Relaxed structures from a DFT study of Si in place of Hf at the head-to-tail 90° domain wall on (011) in polar orthorhombic (Pca21) HfO2

They can include metastable forms and reference structures, such as a clean host or a free molecule. Learned potentials proposed many of the starting structures, and made any amorphous part.

The defect with the wall at one place (Hf87O176Si), relaxed in r2SCAN+rVV10:
264
Lattice="7.1141 5.2312 0 0 10.4624 0 3.5564 -0.0795 39.3342" pbc="T T T"
O 1.425 3.373 0.298
O 1.425 8.604 0.298
O 4.847 3.708 0.769
O 1.574 6.053 0.809
O 4.847 8.939 0.769
O 1.574 11.284 0.809
Hf 3.143 2.458 0.948
Hf 3.143 7.689 0.948
Hf 6.667 7.938 0.855
Hf 6.667 13.17 0.855
O 5.019 6.343 0.991
O 5.019 11.575 0.992
O 6.765 9.665 2.133
O 6.765 14.896 2.134
O 2.935 4.042 2.507
O 2.935 9.274 2.506
Hf 4.817 5.02 2.611
O 7.132 7.077 2.617
Hf 4.817 10.251 2.611
O 7.132 12.308 2.617
Hf 1.312 5.378 2.763
O 3.173 6.641 2.763
Hf 1.312 10.61 2.764
O 3.173 11.872 2.763
O 4.937 8.519 3.873
O 4.937 13.75 3.874
O 1.129 3.773 4.346
O 1.13 9.005 4.346
Hf 2.983 2.744 4.411
O 5.404 5.893 4.355
Hf 2.983 7.975 4.41
O 5.404 11.125 4.354
O 1.402 1.171 4.619
O 1.402 6.402 4.619
Hf 6.63 7.642 4.558
Hf 6.631 12.874 4.557
O 3.155 4.481 5.64
O 3.156 9.713 5.64
O 3.645 7.107 6.127
O 6.435 9.203 6.134
O 3.644 12.337 6.127
O 6.438 14.435 6.134
Hf 1.18 5.012 6.198
Hf 1.181 10.244 6.199
Hf 4.847 5.351 6.324
Hf 4.847 10.584 6.322
O 6.715 6.581 6.407
O 6.715 11.812 6.405
O 1.367 3.262 7.418
O 1.368 8.492 7.418
O 4.646 3.774 7.914
O 1.867 5.868 7.912
O 4.641 9.007 7.917
O 1.866 11.1 7.914
Hf 6.5 7.96 7.988
Hf 6.502 13.19 7.988
Hf 3.06 2.392 8.109
Hf 3.059 7.62 8.107
O 4.922 6.391 8.19
O 4.922 11.625 8.188
O 6.694 4.471 9.202
O 6.692 9.708 9.197
O 2.86 3.949 9.697
O 7.19 7.091 9.692
O 2.85 9.183 9.705
O 7.195 12.323 9.696
Hf 4.709 5 9.768
Hf 4.707 10.235 9.763
Hf 1.276 5.332 9.889
Hf 1.268 10.572 9.892
O 3.136 6.566 9.973
O 3.136 11.795 9.975
O 4.907 3.245 10.99
O 4.898 8.489 10.988
O 1.069 3.755 11.466
O 5.409 5.854 11.475
Hf 2.915 7.948 11.544
O 1.066 9 11.497
O 5.403 11.084 11.479
Hf 2.922 2.707 11.557
Hf 6.592 7.613 11.679
Hf 6.601 12.84 11.674
O 1.342 1.144 11.759
O 1.348 6.375 11.755
O 3.117 4.442 12.767
O 3.099 9.664 12.838
O 3.63 7.071 13.232
O 3.578 1.812 13.267
O 6.403 3.956 13.284
O 6.412 9.152 13.266
Hf 8.242 10.21 13.327
Hf 8.236 15.479 13.353
Hf 4.804 5.327 13.456
O 6.664 6.566 13.534
Hf 4.83 10.532 13.455
O 6.672 11.804 13.536
O 1.323 3.235 14.587
O 8.421 13.774 14.663
O 1.83 5.871 14.972
O 4.683 8.947 15.025
O 1.687 0.67 15.112
O 4.6 3.748 15.056
Hf 6.442 13.174 15.126
Hf 3.022 2.368 15.246
Hf 3.043 7.657 15.187
Hf 6.482 7.88 15.176
O 4.91 6.342 15.326
O 4.883 11.577 15.289
O 6.705 9.635 16.307
O 6.641 4.377 16.558
O 7.067 12.232 16.781
O 2.792 3.949 16.89
Hf 4.637 4.979 16.931
O 3.042 9.217 16.878
Hf 4.796 10.279 16.929
O 2.969 6.658 16.952
Hf 8.362 10.572 16.97
O 3.13 1.362 17.057
Hf 8.459 5.197 17.085
O 6.943 7.008 17.115
O 4.823 3.265 18.182
O 5.189 8.53 18.256
O 4.584 5.996 18.623
Si 6.661 7.801 18.591
O 5.298 11.165 18.637
O 8.471 14.016 18.595
Hf 3.191 7.712 18.742
O 8.044 8.772 18.68
Hf 6.647 12.998 18.732
Hf 2.89 2.592 18.751
O 8.628 6.196 18.829
O 8.408 11.434 18.825
O 6.594 4.383 19.928
O 6.407 7.083 20.081
O 3.235 4.182 20.206
O 3.328 9.382 20.196
O 3.332 1.596 20.507
Hf 8.494 4.98 20.451
Hf 4.933 5.367 20.529
O 3.135 6.772 20.576
Hf 8.501 10.358 20.586
Hf 4.96 10.621 20.634
O 6.466 12.221 20.563
O 6.66 9.591 20.709
O 8.595 8.58 21.783
O 8.445 13.841 21.771
O 5.154 3.793 22.119
O 8.017 6.033 22.101
Hf 6.747 7.854 22.137
Hf 3.347 2.768 22.27
O 4.989 6.417 22.298
Hf 3.21 7.948 22.305
O 4.965 8.967 22.271
O 8.241 11.326 22.314
O 4.919 11.646 22.48
Hf 6.76 12.915 22.468
O 3.179 4.542 23.495
O 3.067 9.762 23.515
O 6.951 9.31 23.888
O 2.707 1.917 23.977
O 6.945 4.072 23.962
Hf 5.111 5.136 24.011
Hf 8.515 5.468 24.117
O 2.787 7.107 24.054
Hf 5.062 10.266 24.061
O 6.684 6.722 24.15
Hf 8.581 10.617 24.227
O 6.714 11.873 24.278
O 4.937 3.343 25.251
O 4.928 8.575 25.311
O 8.755 9.048 25.743
O 4.494 5.947 25.773
Hf 6.893 8.004 25.788
O 4.444 11.172 25.772
Hf 6.9 13.267 25.847
O 8.754 14.286 25.762
Hf 3.253 2.454 25.947
O 8.473 6.447 26.002
Hf 3.24 7.69 26.005
O 8.506 11.68 26.056
O 6.727 9.768 27.035
O 6.722 4.534 27.063
O 3.444 4.015 27.535
O 6.242 7.156 27.534
O 6.223 12.387 27.545
Hf 8.701 5.069 27.598
O 3.44 9.253 27.56
Hf 8.696 10.283 27.625
Hf 5.031 5.403 27.741
Hf 5.034 10.627 27.735
O 3.155 1.402 27.811
O 3.17 6.622 27.838
O 8.511 8.54 28.834
O 8.509 13.772 28.828
O 5.231 3.823 29.329
O 8.014 5.915 29.324
O 5.237 9.056 29.326
O 8.006 11.147 29.327
Hf 3.378 2.772 29.396
Hf 3.377 8.012 29.411
Hf 6.818 7.667 29.517
Hf 6.818 12.906 29.524
O 4.961 6.444 29.606
O 4.953 11.669 29.601
O 3.183 4.522 30.609
O 3.186 9.751 30.62
O 7.018 4 31.115
O 9.803 7.138 31.107
O 7.018 9.23 31.116
O 9.798 12.368 31.11
Hf 5.166 5.052 31.179
Hf 5.169 10.284 31.179
Hf 8.602 5.385 31.301
Hf 8.603 10.612 31.306
O 6.744 6.613 31.387
O 6.742 11.846 31.387
O 4.973 3.302 32.404
O 4.973 8.531 32.403
O 4.475 5.904 32.89
O 8.799 9.038 32.889
O 4.479 11.136 32.891
O 8.798 14.268 32.89
Hf 6.952 7.985 32.967
Hf 6.952 13.217 32.969
Hf 3.28 2.43 33.089
Hf 3.279 7.663 33.091
O 8.531 6.422 33.171
O 8.53 11.653 33.173
O 6.764 4.473 34.239
O 6.764 9.704 34.239
O 3.458 3.989 34.674
Hf 8.746 5.044 34.749
O 6.268 7.101 34.669
O 3.459 9.221 34.673
O 6.268 12.332 34.671
Hf 8.746 10.275 34.75
O 3.223 1.379 34.946
Hf 5.052 5.35 34.874
O 3.223 6.61 34.946
Hf 5.053 10.581 34.874
O 8.572 8.55 36.022
O 8.572 13.782 36.021
O 5.16 3.744 36.464
O 8.153 5.954 36.452
O 5.16 8.975 36.464
O 8.153 11.185 36.453
Hf 3.381 2.688 36.568
Hf 6.841 7.684 36.637
Hf 3.38 7.919 36.569
Hf 6.841 12.915 36.638
O 4.993 6.351 36.743
O 4.993 11.582 36.743
O 10.306 9.571 38.038
O 10.306 14.802 38.038
O 6.971 4.061 38.1
O 6.971 9.292 38.1
O 9.946 6.982 38.297
O 9.946 12.213 38.297
Hf 5.195 5.015 38.352
Hf 8.575 5.323 38.447
O 6.865 6.675 38.448
Hf 5.195 10.247 38.352
Hf 8.575 10.554 38.447
O 6.865 11.906 38.448
